Relaxed structures from a DFT study of the aqueous equilibrium [NbO(OH)3(H2O)2] + NO3⁻ + H⁺ ⇌ [NbO(NO3)(OH)2(H2O)2] + H2O; ligand, in any protonation state: nitrate

They can include metastable forms and fragments. Learned potentials proposed many of the starting structures.

A dissolved species (6 H, 1 N, 1 Nb and 8 O atoms, singlet), relaxed in B3LYP-D4 in a continuum of water:
16
pbc="F F F"
Nb 0.618 -0.885 0.305
O 0.087 3.43 -0.954
N -0.211 2.238 -0.875
O 0.514 1.461 -0.181
O -1.219 1.784 -1.464
O 1.838 -0.247 1.645
O 1.71 -0.926 -1.273
O -0.991 -0.188 1.735
O 0.386 -2.549 0.669
O -1.238 -0.795 -0.914
H 2.063 -0.757 2.44
H 1.897 -1.752 -1.749
H -1.915 -0.26 1.441
H -0.891 0.707 2.102
H -1.273 -1.395 -1.677
H -1.378 0.134 -1.251

A dissolved species (4 H, 1 N, 1 Nb and 7 O atoms, singlet), relaxed in B3LYP-D4 in a continuum of water:
13
pbc="F F F"
Nb 0.383 0.324 -0.594
O -0.318 1.055 1.471
N -0.037 -0.001 2.134
O 0.443 -0.943 1.435
O -0.217 -0.084 3.328
O 2.136 0.923 -0.118
O 0.796 -1.03 -1.874
O -1.649 -0.63 -0.323
O -0.347 1.647 -1.411
H 2.399 1.857 -0.093
H 0.408 -1.109 -2.761
H -2.312 -0.418 -1.002
H -1.685 -1.592 -0.191

A dissolved species (6 H, 1 N, 1 Nb and 8 O atoms, singlet), relaxed in B3LYP-D4 in a continuum of water:
16
pbc="F F F"
Nb -0.959 0.015 0.343
O 2.981 -1.469 1.407
N 2.014 -1.321 0.668
O 1.158 -0.412 0.965
O 1.848 -2.013 -0.353
O -2.398 0.775 -0.672
O -1.078 0.976 2.004
O -0.11 -0.701 -1.597
O -1.489 -1.578 0.73
O 0.186 1.976 -0.355
H -3.12 0.245 -1.047
H -1.212 0.53 2.855
H 0.195 -0.025 -2.225
H 0.665 -1.286 -1.406
H 0.235 2.175 -1.304
H 1.084 2.113 -0.012

A dissolved species (6 H, 1 N, 1 Nb and 8 O atoms, singlet), relaxed in B3LYP-D4 in a continuum of water:
16
pbc="F F F"
Nb -0.986 -0.319 0.475
O 3.197 -0.794 1.302
N 2.243 -0.887 0.54
O 1.063 -0.954 1.044
O 2.379 -0.942 -0.694
O -2.392 0.448 -0.584
O -1.089 0.709 2.101
O -0.169 -1.026 -1.462
O -1.658 -1.815 1.008
O 0.359 1.532 -0.256
H -3.202 -0.042 -0.797
H -0.78 1.628 2.162
H -0.426 -0.516 -2.248
H 0.821 -1.066 -1.444
H 0.53 1.627 -1.207
H 0.109 2.416 0.059

A dissolved species (6 H, 1 N, 1 Nb and 8 O atoms, singlet), relaxed in B3LYP-D4 in a continuum of water:
16
pbc="F F F"
Nb 0.483 -0.284 -0.433
O -1.811 0.008 -0.407
N -2.167 -1.208 -0.257
O -1.202 -2.014 -0.166
O -3.331 -1.541 -0.208
O 2.133 0.69 -0.172
O -0.15 0.074 1.796
O 1.378 -1.887 0.238
O -0.178 1.926 -0.523
O 0.425 -0.509 -2.145
H 2.62 1.056 -0.927
H -0.542 0.925 2.049
H 0.502 -0.143 2.482
H 2.313 -1.81 0.484
H 0.51 2.553 -0.798
H -0.983 2.164 -1.012

A dissolved species (6 H, 1 N, 1 Nb and 8 O atoms, singlet), relaxed in B3LYP-D4 in a continuum of water:
16
pbc="F F F"
Nb -0.134 0.806 0.069
O 0.081 -0.748 1.776
N 1.291 -0.495 2.09
O 1.818 0.406 1.378
O 1.867 -1.07 2.984
O -0.717 1.972 1.206
O 1.37 1.686 -0.822
O -1.25 1.28 -1.447
O -1.966 -0.573 0.286
O 0.662 -1.155 -0.948
H 1.19 2.177 -1.637
H -1.057 0.871 -2.307
H -2.465 -0.715 -0.535
H -1.898 -1.437 0.725
H 1.118 -1.067 -1.801
H 0.09 -1.937 -1.019

A dissolved species (6 H, 1 N, 1 Nb and 8 O atoms, singlet), relaxed in B3LYP-D4 in a continuum of water:
16
pbc="F F F"
Nb 0.785 0.922 -0.037
O -0.818 -0.502 -1.144
N -1.445 -1.566 -0.855
O -1.111 -2.226 0.157
O -2.37 -1.937 -1.577
O -1.006 1.067 1.327
O 2.014 0.141 -1.287
O 0.905 -0.895 1.216
O 1.797 1.863 0.989
O -0.084 2.282 -1.086
H 0.213 -1.555 0.93
H -1.879 0.902 0.93
H -0.989 0.572 2.164
H 2.977 0.221 -1.192
H 1.763 -1.351 1.22
H -0.753 2.063 -1.755

A dissolved species with 12 outer waters (30 H, 1 N, 1 Nb and 20 O atoms, singlet), relaxed in B3LYP-D4 in a continuum of water:
52
pbc="F F F"
Nb 0.366 0.717 -0.698
O -0.82 4.981 -1.45
N -0.898 3.756 -1.63
O 0.041 3.021 -1.21
O -1.876 3.256 -2.216
O 1.819 1.418 0.294
O 1.079 0.595 -2.47
O -0.99 1.38 0.912
O 0.296 -0.961 -0.22
O -1.676 0.627 -1.567
H 2.14 1.02 1.161
H 0.999 -0.265 -2.959
H -1.776 0.783 1.072
H -0.575 1.573 1.802
H -1.845 -0.133 -2.195
H -1.928 1.476 -1.996
O 2.466 0.447 2.662
H 2.364 -0.533 2.718
H 1.657 0.836 3.061
O 1.445 -3.339 0.39
H 1.042 -2.464 0.177
H 0.663 -3.929 0.514
O 0.676 -1.829 -3.637
H 1.166 -2.55 -3.154
H 0.923 -1.921 -4.569
O -1.967 -1.578 -3.004
H -1.042 -1.749 -3.319
H -2.533 -1.612 -3.789
O 1.009 4.466 2.988
H 1.04 4.842 2.072
H 0.482 5.096 3.501
O -2.051 -2.387 -0.288
H -2.261 -2.286 -1.24
H -1.183 -1.927 -0.219
O -0.921 -4.788 0.487
H -1.261 -5.019 1.365
H -1.445 -3.998 0.209
O 0.175 1.917 3.245
H -0.408 1.864 4.017
H 0.459 2.87 3.18
O 1.237 5.543 0.472
H 1.294 6.509 0.523
H 0.542 5.365 -0.195
O 2.035 -3.741 -2.284
H 1.861 -3.662 -1.313
H 1.741 -4.634 -2.52
O 2.355 -2.32 2.809
H 1.75 -2.624 3.502
H 2.031 -2.752 1.981
O -3.021 -0.319 1.318
H -3.859 0.04 0.988
H -2.813 -1.078 0.722

A dissolved species with 12 outer waters (30 H, 1 N, 1 Nb and 20 O atoms, singlet), relaxed in B3LYP-D4 in a continuum of water:
52
pbc="F F F"
Nb 0.969 0.099 0.711
O 1.622 3.893 -1.656
N 1.144 2.779 -1.405
O 1.361 2.256 -0.278
O 0.452 2.177 -2.255
O 2.197 0.76 1.993
O 2.172 -0.548 -0.628
O -0.586 1.372 1.581
O 0.363 -1.377 1.431
O -0.594 0.085 -0.863
H 2.615 1.659 2.13
H 2.084 -1.465 -1.006
H -1.352 0.878 1.986
H -1.004 2.132 1.065
H -0.668 -0.788 -1.363
H -0.388 0.78 -1.53
O 3.491 -4.473 -3.104
H 4.099 -5.043 -2.608
H 3.034 -5.077 -3.711
O -2.233 -2.182 0.994
H -2.483 -1.864 0.112
H -1.28 -1.939 1.081
O 3.361 4.866 0.377
H 3.048 5.752 0.618
H 2.735 4.556 -0.312
O -0.736 -2.196 -2.163
H 0.158 -2.593 -1.998
H -1.363 -2.802 -1.738
O 3.331 3.117 2.482
H 2.846 3.547 3.203
H 3.307 3.764 1.732
O -2.752 0.072 2.51
H -2.703 -0.796 2.039
H -2.808 -0.139 3.454
O -4.219 2.21 1.513
H -4.867 1.903 0.861
H -3.799 1.39 1.862
O 1.035 -4.062 0.925
H 0.848 -3.144 1.218
H 0.139 -4.452 0.802
O -1.918 3.325 0.442
H -1.992 3.361 -0.54
H -2.798 3.01 0.758
O 1.741 -3.057 -1.508
H 1.571 -3.554 -0.668
H 2.363 -3.594 -2.053
O -1.622 -4.893 0.63
H -1.847 -5.142 -0.28
H -1.959 -3.973 0.733
O -2.09 3.48 -2.338
H -2.778 2.891 -2.684
H -1.25 3.034 -2.555

A dissolved species with 12 outer waters (30 H, 1 N, 1 Nb and 20 O atoms, singlet), relaxed in B3LYP-D4 in a continuum of water:
52
pbc="F F F"
Nb 0.457 0.126 -0.2
O 1.442 -1.44 1.277
N 2.627 -1.254 0.871
O 2.71 -0.398 -0.069
O 3.588 -1.829 1.327
O 0.479 1.234 1.14
O 1.295 1.2 -1.582
O -1.261 0.648 -1.135
O -1.1 -1.136 0.82
O 0.578 -1.701 -1.469
H 1.084 2.172 -1.611
H -1.096 0.872 -2.064
H -1.944 -1.262 0.324
H -1.347 -0.882 1.766
H 1.369 -1.961 -2.017
H -0.148 -2.378 -1.582
O -0.903 2.055 3.344
H -0.318 1.841 2.579
H -1.621 2.612 2.951
O 4.52 -3.698 -1.307
H 3.925 -3.184 -1.9
H 5.024 -4.27 -1.904
O -3.116 -1.279 -1.003
H -2.608 -0.454 -1.211
H -4.033 -1.013 -0.841
O -2.813 3.577 2.105
H -3.698 3.186 2.174
H -2.548 3.444 1.162
O 0.59 3.813 -1.479
H -0.334 3.715 -1.146
H 0.504 4.254 -2.338
O 0.472 3.455 5.283
H -0.014 2.977 4.569
H 0.586 4.354 4.941
O -1.731 -0.533 3.292
H -2.688 -0.597 3.433
H -1.51 0.429 3.407
O -1.434 -3.445 -1.644
H -2.163 -2.803 -1.509
H -1.278 -3.819 -0.747
O 3.371 0.384 -3.125
H 3.254 0.758 -4.011
H 2.613 0.736 -2.59
O 2.766 -2.228 -2.891
H 3.049 -1.289 -3.068
H 2.602 -2.626 -3.759
O -0.71 -3.972 0.993
H -1.381 -4.3 1.61
H -0.748 -2.996 1.078
O -1.945 3.202 -0.478
H -1.781 2.24 -0.661
H -2.637 3.464 -1.105

A dissolved species with 12 outer waters (30 H, 1 N, 1 Nb and 20 O atoms, singlet), relaxed in B3LYP-D4 in a continuum of water:
52
pbc="F F F"
Nb 0.73 -0.638 0.291
O 0.8 -2.619 1.49
N 1.879 -2.398 2.13
O 2.419 -1.291 1.846
O 2.335 -3.183 2.932
O -0.138 0.148 1.607
O 2.199 0.559 0.001
O -0.09 0.153 -1.311
O -1.06 -1.966 -0.131
O 1.866 -2.109 -1.021
H 2.272 1.089 -0.832
H 0.481 0.196 -2.096
H -1.813 -1.489 -0.575
H -1.481 -2.413 0.67
H 2.249 -1.643 -1.816
H 1.328 -2.874 -1.354
O -2.315 -3.021 1.937
H -2.054 -2.391 2.649
H -3.226 -2.755 1.668
O 2.884 3.656 1.409
H 1.942 3.378 1.517
H 2.971 4.461 1.941
O -3.479 1.838 -0.488
H -3.705 1.938 0.449
H -2.57 2.229 -0.58
O 2.889 -0.712 -3.081
H 2.767 0.245 -2.89
H 2.43 -0.863 -3.922
O -0.939 2.733 -0.87
H -0.6 1.829 -1.074
H -0.549 2.929 0.01
O 3.744 3.988 -1.165
H 4.705 3.864 -1.146
H 3.451 3.889 -0.222
O 2.431 1.948 -2.329
H 2.954 2.719 -1.978
H 1.566 2.31 -2.576
O 0.246 2.876 1.674
H -0.234 3.288 2.408
H 0.117 1.903 1.781
O -1.323 -1.152 3.717
H -0.91 -0.601 3.01
H -1.967 -0.572 4.148
O 0.051 -4.011 -1.652
H -0.538 -3.374 -1.187
H -0.247 -4.008 -2.574
O -4.716 -2.114 0.899
H -4.298 -1.663 0.127
H -5.286 -2.798 0.516
O -3.291 -0.791 -1.07
H -3.357 0.186 -0.884
H -3.519 -0.901 -2.005
